Relaxed structures from a DFT study of AlCl3 adsorbed on AlN(0001), with NH2 on three in four of the top Al atoms and NH3 on the rest

They can include metastable forms and reference structures, such as a clean host or a free molecule. Learned potentials proposed many of the starting structures, and made any amorphous part.

A slab (Al48H36N60), relaxed in r2SCAN+rVV10 with the first 57 atoms held:
144
Lattice="10.7517 0 0 -5.3759 9.3113 0 0 0 29" pbc="T T F"
H 1.787 0.009 5
H -0.886 1.552 5
H 1.786 3.095 5
H 7.163 3.113 5
H 4.49 4.656 5
H 1.787 6.216 5
H 7.163 6.199 5
H -0.885 7.759 5
H 1.787 9.303 5
N 7.169 0.002 6.022
N 4.48 1.552 6.023
N 9.854 1.552 6.022
N 1.793 3.106 6.022
N 7.169 3.103 6.022
N -0.896 4.656 6.023
N 4.478 4.656 6.022
N -3.583 6.209 6.023
N 1.793 6.206 6.022
N -0.897 7.76 6.023
N 4.48 7.759 6.023
N -3.583 9.31 6.023
Al 3.621 0.063 6.587
Al 0.896 1.552 6.617
Al 6.199 1.552 6.587
Al 3.62 3.041 6.587
Al -1.755 3.167 6.587
Al 0.823 4.656 6.587
Al 6.272 4.656 6.617
Al -1.755 6.144 6.587
Al 3.62 6.271 6.587
Al 0.896 7.76 6.617
Al 6.199 7.759 6.587
Al 3.621 9.248 6.587
N 3.584 0 8.482
N 8.96 0 8.482
N 0.896 1.552 8.482
N 6.272 1.552 8.482
N -1.792 3.104 8.482
N 3.584 3.104 8.482
N 0.896 4.656 8.482
N 6.272 4.656 8.482
N -1.792 6.207 8.482
N 3.584 6.207 8.482
N -4.48 7.759 8.482
N 0.896 7.759 8.482
Al 1.792 0 9.07
Al 7.168 0 9.07
Al -0.896 1.552 9.07
Al 4.48 1.552 9.07
Al 1.792 3.104 9.07
Al 7.168 3.104 9.07
Al -0.896 4.656 9.07
Al 4.48 4.656 9.07
Al -3.584 6.207 9.07
Al 1.792 6.207 9.07
Al -0.896 7.759 9.07
Al 4.48 7.759 9.07
N 1.794 0.006 10.949
N -0.891 1.547 10.949
N 1.786 3.102 10.949
N 7.17 3.11 10.949
N 4.484 4.651 10.949
N 1.794 6.214 10.949
N 7.162 6.206 10.949
N -0.891 7.754 10.949
N 1.786 9.31 10.949
N 4.48 1.552 10.959
N -0.896 4.655 10.959
N 4.48 7.759 10.959
Al 8.951 0.003 11.562
Al 0.896 1.552 11.582
Al 6.279 1.558 11.562
Al 3.575 3.107 11.562
Al 8.961 3.094 11.562
Al 0.903 4.662 11.562
Al 6.272 4.655 11.582
Al -1.801 6.211 11.562
Al 3.586 6.198 11.562
Al -4.472 7.766 11.562
Al 0.896 7.759 11.582
Al -1.79 9.302 11.562
N 6.28 1.572 13.444
N -1.778 3.087 13.444
N 3.563 3.1 13.444
N 0.904 4.675 13.444
N -1.813 6.204 13.444
N 3.597 6.191 13.444
N -4.472 7.779 13.444
N -1.779 9.294 13.444
N 3.563 9.308 13.444
N 0.896 1.552 13.459
N 6.272 4.655 13.459
N 0.896 7.759 13.46
Al 4.48 1.552 13.961
Al -0.896 4.655 13.961
Al 4.48 7.759 13.961
Al 1.81 0.015 14.081
Al 7.146 0.008 14.081
Al 9.86 1.528 14.081
Al 1.77 3.112 14.081
Al 7.186 3.119 14.08
Al 4.484 4.632 14.08
Al 1.81 6.223 14.081
Al 7.145 6.215 14.08
Al -0.892 7.736 14.081
N 6.951 0.055 15.924
N 1.947 0.16 15.924
N 9.917 1.337 15.924
N 4.48 1.551 15.889
N 1.576 3.158 15.924
N 7.323 3.264 15.923
N 4.542 4.441 15.924
N -0.895 4.656 15.889
N 6.951 6.262 15.924
N 1.948 6.368 15.924
N -0.835 7.544 15.924
N 4.48 7.76 15.889
H 5.249 0.94 16.197
H 3.566 1.191 16.197
H 4.625 2.523 16.197
H -0.126 4.044 16.197
H -1.81 4.295 16.197
H -0.75 5.628 16.197
H 5.249 7.148 16.197
H 3.565 7.399 16.197
H 4.625 8.731 16.197
H 1.089 0.319 16.436
H 7.204 0.886 16.436
H 9.07 1.139 16.436
H -0.269 2.002 16.436
H 1.868 2.335 16.436
H 7.917 2.629 16.435
H 6.465 3.422 16.436
H 1.828 3.99 16.436
H 3.695 4.244 16.435
H 5.108 5.105 16.436
H 7.244 5.439 16.436
H 2.542 5.733 16.436
H 1.089 6.526 16.436
H -3.548 7.094 16.435
H -1.681 7.347 16.436
H -0.268 8.209 16.436
H 1.868 8.543 16.436
H -2.834 8.837 16.436
